Relaxed surfaces of AgCu3I4 (R3m)

Miller indices refer to the conventional cell with roughly a = 4.4 Å, c = 42.4 Å. A slab's termination, or an adsorbate's site, needn't be the most stable one. Unless it was free, the lattice is the bulk crystal's, which may come from another functional.

A (11-20) slab (5 Ag, 15 Cu and 20 I atoms), relaxed in r2SCAN:
40
Lattice="7.4689 0 0 2.4896 14.4592 0 0 0 23.0243" pbc="T T F"
I 7.52 13.066 6.658
I 4.989 9.704 7.138
I 7.484 2.784 7.161
I 2.503 6.227 7.188
Cu 7.138 10.861 7.832
Ag 6.878 0.21 7.988
Cu 2.12 3.877 8.042
Cu 4.582 7.382 8.033
Ag 6.59 14.267 9.014
I 3.905 13.176 9.237
Cu 6.361 3.594 9.338
Cu 1.365 7.094 9.342
Cu 3.843 10.537 9.303
I 3.872 2.663 9.411
I 6.334 6.217 9.434
I 8.789 9.732 9.395
I 7.571 2.738 11.512
Cu 2.577 3.598 11.512
I 2.57 6.221 11.512
Cu 5.025 7.138 11.512
I 5.03 9.749 11.512
Cu 7.512 10.606 11.512
I 7.551 13.223 11.512
Ag 2.707 14.372 11.512
I 3.872 2.663 13.614
I 6.334 6.217 13.59
I 8.789 9.732 13.629
Cu 6.361 3.594 13.686
Cu 1.365 7.094 13.683
Cu 3.843 10.537 13.721
I 3.905 13.176 13.787
Ag 6.59 14.267 14.011
Ag 6.878 0.21 15.036
Cu 2.12 3.877 14.982
Cu 4.582 7.382 14.991
Cu 7.138 10.861 15.193
I 2.503 6.227 15.836
I 7.484 2.784 15.863
I 4.989 9.704 15.887
I 7.52 13.066 16.366

A (1 0 -1 16) slab (5 Ag, 15 Cu and 20 I atoms), relaxed in r2SCAN with the first 8 atoms held:
40
Lattice="4.3121 0 0 0 24.6121 0 0 0 23.5907" pbc="T T F"
Ag 2.156 3.051 11.647
I 0 7.708 11.588
Cu 2.156 9.211 11.636
I 0 13.763 11.723
Cu 2.156 15.263 11.775
I 0 19.816 11.86
Cu 2.156 21.311 11.921
I 0 1.254 12.003
I 0 19.251 7.066
I 0 1.613 7.231
I 0 7.747 7.249
I 0 13.839 7.377
Cu 2.156 2.601 8.121
Cu 2.156 8.751 8.125
Cu 2.156 14.849 8.243
Ag 2.156 20.166 8.607
I 2.156 4.767 9.439
Cu 0 6.298 9.375
Cu 0 12.37 9.498
Cu 0 18.541 9.54
Ag 0 24.595 9.477
I 2.156 10.832 9.561
I 2.156 22.717 9.707
I 2.156 16.874 9.762
I 2.156 10.73 13.75
Cu 0 12.275 13.866
I 2.156 16.757 13.928
Cu 0 18.281 14
I 2.156 22.878 14.022
I 2.156 4.588 14.076
Ag 0 6.56 14.226
Cu 0 24.393 14.176
Ag 2.156 8.429 15.297
Cu 2.156 14.601 15.261
Cu 2.156 20.72 15.342
Cu 2.156 2.45 15.442
I 0 13.572 16.098
I 0 1.351 16.22
I 0 19.681 16.171
I 0 7.568 16.832

A (1 0 -1 10) slab (4 Ag, 12 Cu and 16 I atoms), relaxed in r2SCAN with the first 14 atoms held:
32
Lattice="4.3121 0 0 0 19.0794 0 0 0 24.8193" pbc="T T F"
I 0 0.231 10.256
Ag 2.156 2.061 10.323
Cu 0 11.48 10.426
I 0 6.607 11.336
I 2.156 15.892 11.556
Cu 2.156 8.059 11.729
Cu 0 17.332 11.959
I 0 12.469 12.86
I 2.156 2.667 13.086
Ag 0 4.497 13.153
Cu 2.156 13.917 13.257
I 2.156 9.044 14.167
I 0 18.328 14.386
Cu 0 10.495 14.559
I 2.156 16.697 6.952
I 0 7.58 7.144
Cu 2.156 8.355 8.186
I 2.156 4.166 8.555
Ag 0 16.874 8.741
Cu 0 5.588 8.802
I 0 13.459 8.772
Cu 2.156 15.009 8.894
I 2.156 10.054 10.076
Ag 2.156 6.172 14.202
Cu 0 15.708 14.344
Cu 2.156 0.698 14.823
I 2.156 14.943 15.671
I 0 5.412 15.998
Cu 2.156 12.472 16.291
Cu 0 2.951 16.604
I 0 11.349 17.017
I 2.156 1.729 17.192

A (11-23) slab (5 Ag, 15 Cu and 20 I atoms), relaxed in r2SCAN with the first 16 atoms held:
40
Lattice="7.4689 0 0 -1.2448 14.6191 0 0 0 24.6518" pbc="T T F"
I 1.245 9.301 10.349
Cu 3.734 10.121 10.471
I 3.734 12.702 10.856
Ag 6.224 14.031 11.054
I 0 2.166 11.465
Cu 2.49 3 11.589
I 2.49 5.576 11.974
Cu 4.979 6.406 12.097
I 4.979 8.983 12.482
Cu 0 9.803 12.604
I 0 12.384 12.989
Ag 2.49 13.713 13.187
I 3.734 1.848 13.597
Cu 6.224 2.682 13.722
I 6.224 5.258 14.106
Cu 1.245 6.088 14.23
I -0.028 2.581 7.167
I 2.436 6.176 7.665
Cu 1.927 3.741 8.17
I 4.894 9.632 8.203
I -0.251 13.13 8.472
Cu 4.503 7.186 8.682
Cu -0.467 10.713 9.106
Cu 6.371 3.275 9.326
I 3.778 2.437 9.403
I 6.256 5.831 9.91
Cu 1.285 6.687 9.895
Ag 1.711 14.427 9.88
I 1.235 8.715 14.619
Cu 3.792 9.656 14.759
Cu 1.984 2.806 15.169
I 3.992 12.249 15.152
Ag -0.639 13.33 15.598
I -0.055 1.45 15.743
Cu 4.481 6.221 15.653
Ag 1.614 11.454 16.093
I 2.374 5.015 16.317
Cu -0.397 9.711 16.342
I 4.885 8.438 16.79
I -0.33 11.726 17.954
